Relaxed structures: P213 OsSi(110) on P21/m HfSe3(001)

2 cells of OsSi(110) on 3 of HfSe3(001), with [1-10] along [1-10]; the film is strained by −1.8% and −3.9% in the plane and +2.4% along its normal. The learned potential PET-MAD placed the film on the substrate, for up to three pairs of terminations. DFT then relaxed up to 6 Å on each side of the interface, with the rest of the substrate held and the rest of the film rigid, and the same atoms of each slab alone.

The interface (18 Hf, 56 Os, 54 Se and 56 Si atoms), relaxed in r2SCAN+rVV10:
184
Lattice="3.723 5.3766 0 -7.4461 5.3766 0 0 0 64" pbc="T T F"
Se -2.799 2.143 6.798
Se 0.925 2.143 6.798
Se -6.514 5.163 6.777
Se -2.791 5.163 6.777
Se 0.932 5.163 6.777
Se -2.799 7.519 6.798
Hf -0.933 0.96 8.398
Hf -4.657 6.336 8.398
Hf -0.933 6.336 8.398
Se -4.654 3.65 9.388
Se -0.93 3.65 9.388
Se -4.654 9.026 9.388
Se -6.516 6.333 10.368
Se -2.793 6.333 10.368
Se 0.93 6.333 10.368
Hf -2.792 3.645 11.355
Hf 0.931 3.645 11.355
Hf -2.792 9.022 11.355
Se -0.931 2.452 12.953
Se -4.654 4.816 12.985
Se -0.931 4.816 12.985
Se 2.792 4.816 12.985
Se -4.654 7.828 12.953
Se -0.931 7.828 12.953
Se -2.792 3.378 16.228
Se 0.931 3.378 16.228
Se -6.515 6.39 16.196
Se -2.792 6.39 16.196
Se 0.931 6.39 16.196
Se -2.792 8.754 16.228
Hf -0.931 2.184 17.825
Hf -4.654 7.561 17.825
Hf -0.931 7.561 17.825
Se -4.654 4.875 18.804
Se -0.931 4.875 18.804
Se 2.792 4.875 18.804
Se -2.792 2.185 19.792
Se 0.931 2.185 19.792
Se -2.792 7.561 19.792
Hf -6.515 4.876 20.771
Hf -2.792 4.876 20.771
Hf 0.931 4.876 20.771
Se -4.654 3.683 22.368
Se -0.931 3.683 22.368
Se -4.654 6.047 22.4
Se -0.931 6.047 22.4
Se 2.792 6.047 22.4
Se -4.654 9.059 22.368
Se -2.792 2.244 25.611
Se 0.931 2.244 25.611
Se -2.792 4.609 25.643
Se 0.931 4.609 25.643
Se -2.792 7.621 25.611
Se -2.792 9.985 25.643
Hf -4.654 3.415 27.241
Hf -0.931 3.415 27.241
Hf -4.654 8.792 27.241
Se -4.663 6.1 28.244
Se -0.96 0.726 28.275
Se -0.919 6.101 28.269
Se -2.812 3.412 29.206
Se 0.943 3.406 29.196
Se -2.795 8.792 29.203
Hf -6.543 6.12 30.204
Hf -2.789 6.074 30.196
Hf 0.914 6.098 30.257
Se -0.934 2.16 31.729
Se -0.935 4.646 31.712
Se -4.684 4.864 31.747
Se -4.629 7.348 31.695
Se 2.745 4.745 31.807
Se -0.948 7.466 31.815
Si 0.144 5.285 33.931
Si -3.568 7.992 33.963
Si -1.169 1.782 34.276
Si -4.907 4.452 34.332
Os 2.49 4.759 34.337
Os -1.233 7.423 34.34
Os -2.74 3.406 35.274
Os -6.46 6.102 35.284
Os 0.079 3.45 35.42
Os -3.648 6.141 35.434
Si -1.5 5.332 35.954
Si -5.223 8.028 35.962
Os 0.702 6.138 36.212
Os -3.018 8.832 36.217
Si 3.054 5.347 36.742
Si -0.66 8.029 36.749
Si -1.524 2.732 37.228
Si -5.246 5.422 37.237
Os 0.726 2.064 37.858
Si 0.663 4.415 37.852
Os -2.994 4.746 37.858
Si -3.06 7.101 37.853
Os -0.725 6.181 38.718
Os -4.448 8.869 38.718
Os 2.082 6.194 38.753
Os -1.641 8.881 38.756
Si -3.286 2.688 39.583
Os -1.103 3.502 39.592
Si -7.009 5.376 39.583
Os -4.826 6.19 39.592
Si 1.29 2.727 40.17
Si -2.433 5.415 40.17
Si 0.354 5.427 40.711
Si -3.369 8.116 40.711
Si -1.127 1.771 41.278
Si -4.85 4.459 41.278
Os 2.579 4.791 41.277
Os -1.144 7.48 41.277
Os -2.563 3.481 42.13
Os -6.286 6.169 42.13
Os 0.243 3.507 42.178
Os -3.48 6.196 42.178
Si -1.424 5.376 43.02
Os 0.759 6.19 43.028
Si -5.147 8.064 43.02
Os -2.964 8.879 43.028
Si 3.152 5.415 43.606
Si -0.571 8.104 43.606
Si -1.507 2.739 44.148
Si -5.23 5.427 44.148
Os 0.718 2.103 44.714
Si 0.735 4.459 44.714
Os -3.005 4.791 44.714
Si -2.988 7.148 44.714
Os -0.702 6.169 45.566
Os 2.104 6.196 45.614
Os -4.425 8.857 45.566
Os -1.619 8.884 45.614
Si -3.286 2.688 46.456
Os -1.103 3.502 46.465
Si -7.009 5.376 46.456
Os -4.826 6.19 46.465
Si 1.29 2.727 47.043
Si -2.433 5.415 47.043
Si 0.354 5.427 47.584
Si -3.369 8.116 47.584
Si -1.127 1.771 48.151
Si -4.85 4.459 48.151
Os 2.579 4.791 48.15
Os -1.144 7.48 48.15
Os -2.563 3.481 49.003
Os -6.286 6.169 49.003
Os 0.243 3.507 49.051
Os -3.48 6.196 49.051
Si -1.424 5.376 49.893
Os 0.759 6.19 49.901
Si -5.147 8.064 49.893
Os -2.964 8.879 49.901
Si 3.152 5.415 50.479
Si -0.571 8.104 50.479
Si -1.507 2.739 51.02
Si -5.23 5.427 51.02
Os 0.718 2.103 51.587
Si 0.735 4.459 51.587
Os -3.005 4.791 51.587
Si -2.988 7.148 51.587
Os -0.717 6.188 52.4
Os -4.44 8.876 52.4
Os 2.096 6.216 52.474
Os -1.627 8.905 52.474
Si -3.262 2.73 53.302
Os -1.073 3.512 53.316
Si -6.985 5.418 53.302
Os -4.796 6.2 53.316
Si 1.266 2.726 53.928
Si -2.457 5.414 53.928
Si 0.372 5.503 54.414
Si -3.351 8.191 54.414
Os 2.583 4.8 54.931
Os -1.141 7.489 54.931
Si -1.111 1.834 55.164
Si -4.834 4.522 55.164
Os -2.599 3.588 55.833
Os -6.323 6.276 55.833
Os 0.253 3.646 55.903
Os -3.47 6.334 55.903
Si -1.377 5.415 56.684
Os 0.825 6.261 56.687
Si -5.1 8.103 56.684
Os -2.898 8.949 56.687
Si 3.098 5.437 57.237
Si -0.625 8.125 57.237

The strained slab of P213 OsSi(110) alone (56 Os and 56 Si atoms), relaxed in r2SCAN+rVV10:
112
Lattice="3.723 5.3766 0 -7.4461 5.3766 0 0 0 38.4" pbc="T T F"
Si 0.176 5.364 7.503
Si -3.547 8.053 7.503
Si -1.315 1.604 8.003
Si -5.038 4.292 8.003
Os 2.432 4.613 8.107
Os -1.291 7.301 8.107
Os -2.846 3.305 8.897
Os -6.569 5.994 8.897
Os -0.025 3.375 8.96
Os -3.748 6.063 8.96
Si -1.583 5.235 9.479
Si -5.306 7.923 9.478
Os 0.617 6.038 9.873
Os -3.106 8.726 9.873
Si 2.943 5.223 10.385
Si -0.78 7.911 10.385
Si -1.608 2.646 10.831
Si -5.331 5.335 10.831
Os 0.642 1.988 11.428
Os -3.081 4.676 11.428
Si 0.58 4.332 11.49
Si -3.143 7.02 11.49
Os -0.825 6.111 12.339
Os -4.548 8.799 12.339
Os 1.998 6.127 12.39
Os -1.725 8.815 12.391
Si -3.374 2.615 13.197
Os -1.19 3.43 13.206
Si -7.097 5.304 13.197
Os -4.914 6.118 13.206
Si 1.202 2.655 13.784
Si -2.521 5.343 13.784
Si 0.266 5.355 14.325
Si -3.457 8.043 14.325
Si -1.215 1.699 14.892
Si -4.938 4.387 14.892
Os 2.491 4.719 14.892
Os -1.232 7.407 14.892
Os -2.651 3.409 15.744
Os -6.374 6.097 15.744
Os 0.155 3.435 15.792
Os -3.568 6.124 15.792
Si -1.512 5.304 16.634
Os 0.671 6.118 16.643
Si -5.235 7.992 16.634
Os -3.052 8.806 16.643
Si 3.064 5.343 17.22
Si -0.659 8.032 17.22
Si -1.595 2.667 17.762
Si -5.318 5.355 17.762
Os 0.63 2.031 18.328
Si 0.647 4.387 18.328
Os -3.093 4.719 18.328
Si -3.076 7.075 18.328
Os -0.79 6.097 19.181
Os 2.016 6.124 19.228
Os -4.513 8.785 19.181
Os -1.707 8.812 19.228
Si -3.374 2.615 20.07
Os -1.19 3.43 20.079
Si -7.097 5.304 20.07
Os -4.914 6.118 20.079
Si 1.202 2.655 20.657
Si -2.521 5.343 20.657
Si 0.266 5.355 21.198
Si -3.457 8.043 21.198
Si -1.215 1.699 21.765
Si -4.938 4.387 21.765
Os 2.491 4.719 21.764
Os -1.232 7.407 21.764
Os -2.651 3.409 22.617
Os -6.374 6.097 22.617
Os 0.155 3.435 22.665
Os -3.568 6.124 22.665
Si -1.512 5.304 23.507
Os 0.671 6.118 23.515
Si -5.235 7.992 23.507
Os -3.052 8.806 23.515
Si 3.064 5.343 24.093
Si -0.659 8.032 24.093
Si -1.595 2.667 24.635
Si -5.318 5.355 24.635
Os 0.63 2.031 25.201
Si 0.647 4.387 25.201
Os -3.093 4.719 25.201
Si -3.076 7.075 25.201
Os -0.805 6.116 26.014
Os -4.528 8.804 26.014
Os 2.008 6.144 26.088
Os -1.715 8.832 26.088
Si -3.35 2.658 26.916
Os -1.161 3.44 26.93
Si -7.073 5.346 26.916
Os -4.884 6.128 26.93
Si 1.178 2.654 27.542
Si -2.545 5.342 27.542
Si 0.284 5.431 28.028
Si -3.439 8.119 28.028
Os 2.495 4.728 28.545
Os -1.229 7.417 28.545
Si -1.199 1.762 28.778
Si -4.922 4.45 28.778
Os -2.687 3.515 29.448
Os -6.41 6.204 29.448
Os 0.165 3.574 29.517
Os -3.558 6.262 29.517
Si -1.465 5.343 30.298
Os 0.737 6.189 30.301
Si -5.188 8.031 30.298
Os -2.986 8.877 30.301
Si 3.01 5.365 30.851
Si -0.713 8.053 30.851
